Relaxed surfaces of NiGeTeO6 (P312)

Miller indices refer to the conventional cell with roughly a = 5.0 Å, c = 4.5 Å. A slab's termination, or an adsorbate's site, needn't be the most stable one. Unless it was free, the lattice is the bulk crystal's, which may come from another functional.

A (0001) slab (8 Ge, 8 Ni, 48 O and 8 Te atoms), relaxed in r2SCAN:
72
Lattice="4.9675 0 0 0 8.604 0 0 0 32.0038" pbc="T T F"
Ni 4.957 0.008 7.745
O 3.144 0.016 8.257
O 0.949 1.543 8.26
O 3.407 2.614 8.26
O 0.623 4.331 8.281
O 3.45 5.952 8.265
O 0.912 7.047 8.26
Te 4.946 2.903 9.311
Ge 4.949 5.702 9.31
Ge 2.511 1.465 9.37
Te 2.513 7.136 9.372
O 1.757 0.02 10.345
O 4.115 1.481 10.38
O 1.614 2.776 10.36
O 4.192 4.322 10.394
O 1.575 5.802 10.369
O 4.147 7.109 10.388
Ni 0.006 0.009 11.587
Ni 2.477 4.293 11.562
O 3.201 0.022 12.747
O 0.904 1.516 12.747
O 3.345 2.76 12.744
O 0.721 4.323 12.742
O 3.381 5.821 12.743
O 0.866 7.069 12.746
Ge 2.484 1.434 13.789
Te 4.967 2.869 13.781
Ge 4.967 5.736 13.778
Te 2.484 7.169 13.788
O 1.761 0.021 14.825
O 4.071 1.514 14.821
O 1.621 2.769 14.821
O 4.242 4.324 14.816
O 1.584 5.814 14.82
O 4.108 7.069 14.821
Ni 0.002 0 16.004
Ni 2.482 4.302 16
O 3.209 0.022 17.187
O 0.9 1.512 17.184
O 3.343 2.767 17.183
O 0.723 4.323 17.179
O 3.38 5.816 17.183
O 0.863 7.071 17.183
Ge 2.484 1.434 18.225
Te 4.967 2.867 18.216
Ge 4.967 5.736 18.215
Te 2.484 7.171 18.223
O 1.763 0.021 19.262
O 4.07 1.519 19.261
O 1.618 2.767 19.258
O 4.251 4.324 19.257
O 1.58 5.818 19.257
O 4.106 7.062 19.259
Ni 2.478 4.311 20.416
Ni 0.006 8.595 20.441
O 3.259 0.02 21.61
O 0.908 1.5 21.635
O 3.304 2.807 21.616
O 3.336 5.783 21.624
O 0.87 7.078 21.644
O 0.727 4.322 21.659
Te 4.938 2.834 22.632
Ge 4.94 5.767 22.634
Ge 2.503 1.4 22.694
Te 2.506 7.205 22.693
O 1.86 0.029 23.723
O 4.001 1.65 23.739
O 1.572 2.745 23.744
O 4.307 4.318 23.747
O 1.534 5.845 23.744
O 4.044 6.916 23.744
Ni 2.495 4.31 24.259

A (0001) slab (4 Ge, 4 Ni, 24 O and 4 Te atoms, net moment 1.5 μB), relaxed in r2SCAN with the first 18 atoms held:
36
Lattice="4.9675 0 0 -2.4838 4.302 0 0 0 30.823" pbc="T T F"
Ni 0 0 11.566
O 3.207 0.021 12.747
O 0.899 1.514 12.747
O 3.346 2.767 12.747
Ge 2.484 1.434 13.784
Te 0 2.868 13.784
O 1.761 0.021 14.821
O 4.069 1.514 14.821
O 1.622 2.767 14.821
Ni 0 0 16.002
O 3.207 0.021 17.183
O 0.899 1.514 17.183
O 3.346 2.767 17.183
Ge 2.484 1.434 18.22
Te 0 2.868 18.22
O 1.761 0.021 19.257
O 4.069 1.514 19.257
O 1.622 2.767 19.257
Ni 0 0 7.673
O 3.11 0.037 8.184
O 0.96 1.59 8.184
O 3.381 2.675 8.184
Ge 2.484 1.434 9.309
Te 0 2.868 9.325
O 1.711 0.044 10.315
O 4.074 1.46 10.315
O 1.666 2.799 10.315
Ni 0 0 20.564
O 3.264 0.012 21.559
O 0.862 1.469 21.559
O 3.325 2.821 21.559
Ge 2.484 1.434 22.696
Te 0 2.868 22.685
O 1.82 0.029 23.638
O 4.032 1.561 23.638
O 1.599 2.711 23.638
